Relaxed structures from a DFT study of CH3CH2CH2C adsorbed on Ir(111)

They can include metastable forms and reference structures, such as a clean host or a free molecule. Learned potentials proposed many of the starting structures, and made any amorphous part.

A slab (C4H7Ir96), relaxed in rev-vdW-DF2 with the first 64 atoms held:
107
Lattice="10.9144 0 0 -5.4572 9.4522 0 0 0 30" pbc="T T F"
Ir 1.364 0.788 6
Ir 4.093 0.788 6
Ir 6.822 0.788 6
Ir 9.55 0.788 6
Ir 0 3.151 6
Ir 2.729 3.151 6
Ir 5.457 3.151 6
Ir 8.186 3.151 6
Ir -1.364 5.514 6
Ir 1.364 5.514 6
Ir 4.093 5.514 6
Ir 6.822 5.514 6
Ir -2.729 7.877 6
Ir 0 7.877 6
Ir 2.729 7.877 6
Ir 5.457 7.877 6
Ir 0 0 8.228
Ir 2.729 0 8.228
Ir 5.457 0 8.228
Ir 8.186 0 8.228
Ir -1.364 2.363 8.228
Ir 1.364 2.363 8.228
Ir 4.093 2.363 8.228
Ir 6.822 2.363 8.228
Ir -2.729 4.726 8.228
Ir 0 4.726 8.228
Ir 2.729 4.726 8.228
Ir 5.457 4.726 8.228
Ir -4.093 7.089 8.228
Ir -1.364 7.089 8.228
Ir 1.364 7.089 8.228
Ir 4.093 7.089 8.228
Ir 0 1.575 10.456
Ir 2.729 1.575 10.456
Ir 5.457 1.575 10.456
Ir 8.186 1.575 10.456
Ir -1.364 3.938 10.456
Ir 1.364 3.938 10.456
Ir 4.093 3.938 10.456
Ir 6.822 3.938 10.456
Ir -2.729 6.301 10.456
Ir 0 6.301 10.456
Ir 2.729 6.301 10.456
Ir 5.457 6.301 10.456
Ir -4.093 8.665 10.456
Ir -1.364 8.665 10.456
Ir 1.364 8.665 10.456
Ir 4.093 8.665 10.456
Ir 1.364 0.788 12.684
Ir 4.093 0.788 12.684
Ir 6.822 0.788 12.684
Ir 9.55 0.788 12.684
Ir 0 3.151 12.684
Ir 2.729 3.151 12.684
Ir 5.457 3.151 12.684
Ir 8.186 3.151 12.684
Ir -1.364 5.514 12.684
Ir 1.364 5.514 12.684
Ir 4.093 5.514 12.684
Ir 6.822 5.514 12.684
Ir -2.729 7.877 12.684
Ir 0 7.877 12.684
Ir 2.729 7.877 12.684
Ir 5.457 7.877 12.684
Ir -1.363 2.363 14.902
Ir 1.368 2.363 14.896
Ir 4.099 2.363 14.908
Ir 6.827 2.356 14.898
Ir -2.72 4.725 14.898
Ir 0.017 4.731 14.909
Ir 2.727 4.73 14.9
Ir 5.461 4.723 14.897
Ir -4.09 7.084 14.908
Ir -1.353 7.093 14.9
Ir 1.366 7.088 14.885
Ir 4.088 7.088 14.899
Ir -5.456 9.449 14.897
Ir 0.002 9.44 14.9
Ir 2.733 9.434 14.909
Ir -2.726 9.451 14.899
Ir 0.01 1.57 17.083
Ir 2.74 1.569 17.084
Ir 5.479 1.566 17.084
Ir 8.195 1.568 17.085
Ir -1.353 3.935 17.086
Ir 1.381 3.891 17.081
Ir 4.108 3.934 17.087
Ir 6.836 3.93 17.081
Ir -2.71 6.287 17.084
Ir 5.469 6.291 17.087
Ir -4.081 8.658 17.084
Ir -1.392 8.68 17.08
Ir 4.143 8.675 17.079
Ir -0.026 6.277 17.166
Ir 2.79 6.265 17.163
Ir 1.372 8.701 17.161
C 1.392 7.076 18.385
C 1.393 7.074 19.881
H 3.527 7.303 20.139
H 2.631 8.827 20.144
H 1.359 6.022 20.224
H 0.458 7.553 20.228
C 2.605 7.785 20.506
C 2.555 7.751 22.03
H 2.55 6.716 22.405
H 1.65 8.25 22.41
H 3.426 8.261 22.463

A slab (C4H7Ir96), relaxed in rev-vdW-DF2 with the first 64 atoms held:
107
Lattice="10.9144 0 0 -5.4572 9.4522 0 0 0 30" pbc="T T F"
Ir 1.364 0.788 6
Ir 4.093 0.788 6
Ir 6.822 0.788 6
Ir 9.55 0.788 6
Ir 0 3.151 6
Ir 2.729 3.151 6
Ir 5.457 3.151 6
Ir 8.186 3.151 6
Ir -1.364 5.514 6
Ir 1.364 5.514 6
Ir 4.093 5.514 6
Ir 6.822 5.514 6
Ir -2.729 7.877 6
Ir 0 7.877 6
Ir 2.729 7.877 6
Ir 5.457 7.877 6
Ir 0 0 8.228
Ir 2.729 0 8.228
Ir 5.457 0 8.228
Ir 8.186 0 8.228
Ir -1.364 2.363 8.228
Ir 1.364 2.363 8.228
Ir 4.093 2.363 8.228
Ir 6.822 2.363 8.228
Ir -2.729 4.726 8.228
Ir 0 4.726 8.228
Ir 2.729 4.726 8.228
Ir 5.457 4.726 8.228
Ir -4.093 7.089 8.228
Ir -1.364 7.089 8.228
Ir 1.364 7.089 8.228
Ir 4.093 7.089 8.228
Ir 0 1.575 10.456
Ir 2.729 1.575 10.456
Ir 5.457 1.575 10.456
Ir 8.186 1.575 10.456
Ir -1.364 3.938 10.456
Ir 1.364 3.938 10.456
Ir 4.093 3.938 10.456
Ir 6.822 3.938 10.456
Ir -2.729 6.301 10.456
Ir 0 6.301 10.456
Ir 2.729 6.301 10.456
Ir 5.457 6.301 10.456
Ir -4.093 8.665 10.456
Ir -1.364 8.665 10.456
Ir 1.364 8.665 10.456
Ir 4.093 8.665 10.456
Ir 1.364 0.788 12.684
Ir 4.093 0.788 12.684
Ir 6.822 0.788 12.684
Ir 9.55 0.788 12.684
Ir 0 3.151 12.684
Ir 2.729 3.151 12.684
Ir 5.457 3.151 12.684
Ir 8.186 3.151 12.684
Ir -1.364 5.514 12.684
Ir 1.364 5.514 12.684
Ir 4.093 5.514 12.684
Ir 6.822 5.514 12.684
Ir -2.729 7.877 12.684
Ir 0 7.877 12.684
Ir 2.729 7.877 12.684
Ir 5.457 7.877 12.684
Ir 0.012 0.004 14.901
Ir 4.098 2.346 14.909
Ir -1.362 2.361 14.898
Ir 1.366 2.351 14.9
Ir 6.823 2.36 14.896
Ir -2.725 4.727 14.897
Ir 0.005 4.726 14.907
Ir 2.734 4.719 14.898
Ir 5.458 4.726 14.902
Ir -4.075 7.094 14.908
Ir -1.366 7.095 14.9
Ir 1.369 7.087 14.896
Ir 4.101 7.088 14.897
Ir 2.732 9.448 14.907
Ir -2.726 9.451 14.885
Ir -0.005 9.451 14.901
Ir -0.027 1.591 17.08
Ir 5.506 1.585 17.081
Ir 8.197 1.569 17.084
Ir -1.353 3.932 17.084
Ir 1.386 3.929 17.083
Ir 4.102 3.931 17.085
Ir 6.831 3.932 17.083
Ir -2.714 6.252 17.079
Ir 0.015 6.296 17.085
Ir 2.743 6.293 17.081
Ir 5.469 6.298 17.085
Ir 1.375 8.654 17.087
Ir 4.111 8.65 17.084
Ir 2.736 1.611 17.164
Ir -4.12 8.64 17.163
Ir -1.306 8.633 17.171
C -2.704 9.438 18.392
H -0.752 7.484 19.774
C 2.697 0.035 19.89
H -3.293 7.392 20.043
H 1.749 0.535 20.156
H 3.512 0.693 20.246
C -2.672 8.118 20.596
C -1.248 7.598 20.752
H -1.237 6.615 21.244
H -0.637 8.29 21.353
H -3.136 8.228 21.59

A slab (C4H7Ir96), relaxed in rev-vdW-DF2 with the first 64 atoms held:
107
Lattice="10.9144 0 0 -5.4572 9.4522 0 0 0 30" pbc="T T F"
Ir 1.364 0.788 6
Ir 4.093 0.788 6
Ir 6.822 0.788 6
Ir 9.55 0.788 6
Ir 0 3.151 6
Ir 2.729 3.151 6
Ir 5.457 3.151 6
Ir 8.186 3.151 6
Ir -1.364 5.514 6
Ir 1.364 5.514 6
Ir 4.093 5.514 6
Ir 6.822 5.514 6
Ir -2.729 7.877 6
Ir 0 7.877 6
Ir 2.729 7.877 6
Ir 5.457 7.877 6
Ir 0 0 8.228
Ir 2.729 0 8.228
Ir 5.457 0 8.228
Ir 8.186 0 8.228
Ir -1.364 2.363 8.228
Ir 1.364 2.363 8.228
Ir 4.093 2.363 8.228
Ir 6.822 2.363 8.228
Ir -2.729 4.726 8.228
Ir 0 4.726 8.228
Ir 2.729 4.726 8.228
Ir 5.457 4.726 8.228
Ir -4.093 7.089 8.228
Ir -1.364 7.089 8.228
Ir 1.364 7.089 8.228
Ir 4.093 7.089 8.228
Ir 0 1.575 10.456
Ir 2.729 1.575 10.456
Ir 5.457 1.575 10.456
Ir 8.186 1.575 10.456
Ir -1.364 3.938 10.456
Ir 1.364 3.938 10.456
Ir 4.093 3.938 10.456
Ir 6.822 3.938 10.456
Ir -2.729 6.301 10.456
Ir 0 6.301 10.456
Ir 2.729 6.301 10.456
Ir 5.457 6.301 10.456
Ir -4.093 8.665 10.456
Ir -1.364 8.665 10.456
Ir 1.364 8.665 10.456
Ir 4.093 8.665 10.456
Ir 1.364 0.788 12.684
Ir 4.093 0.788 12.684
Ir 6.822 0.788 12.684
Ir 9.55 0.788 12.684
Ir 0 3.151 12.684
Ir 2.729 3.151 12.684
Ir 5.457 3.151 12.684
Ir 8.186 3.151 12.684
Ir -1.364 5.514 12.684
Ir 1.364 5.514 12.684
Ir 4.093 5.514 12.684
Ir 6.822 5.514 12.684
Ir -2.729 7.877 12.684
Ir 0 7.877 12.684
Ir 2.729 7.877 12.684
Ir 5.457 7.877 12.684
Ir 2.73 0 14.902
Ir 5.46 0.002 14.9
Ir 8.191 0.001 14.908
Ir -1.36 2.361 14.896
Ir 1.372 2.363 14.897
Ir 4.11 2.369 14.909
Ir 6.82 2.369 14.9
Ir 0.003 4.722 14.907
Ir 2.74 4.731 14.9
Ir 5.459 4.724 14.885
Ir 8.182 4.726 14.899
Ir -1.363 7.085 14.895
Ir 1.367 7.088 14.898
Ir 4.095 7.077 14.899
Ir 6.825 7.071 14.91
Ir -5.453 9.445 14.898
Ir 5.472 1.527 17.084
Ir 0.014 1.567 17.08
Ir 2.735 1.57 17.083
Ir 8.203 1.571 17.087
Ir -1.352 3.928 17.087
Ir 1.384 3.924 17.083
Ir -2.68 6.311 17.08
Ir 0.011 6.295 17.084
Ir 2.701 6.317 17.079
Ir -4.085 8.656 17.085
Ir -1.356 8.657 17.082
Ir 1.377 8.656 17.084
Ir 4.114 8.655 17.084
Ir 4.067 3.915 17.167
Ir 6.886 3.907 17.163
Ir 5.463 6.335 17.163
C 5.488 4.7 18.39
H 5.283 1.891 19.478
C 5.505 4.772 19.89
H 7.149 3.399 20.205
H 4.469 4.926 20.242
H 6.07 5.682 20.163
C 5.323 2.277 20.519
C 6.134 3.562 20.607
H 4.28 2.425 20.842
H 5.771 1.48 21.131
H 6.256 3.845 21.666
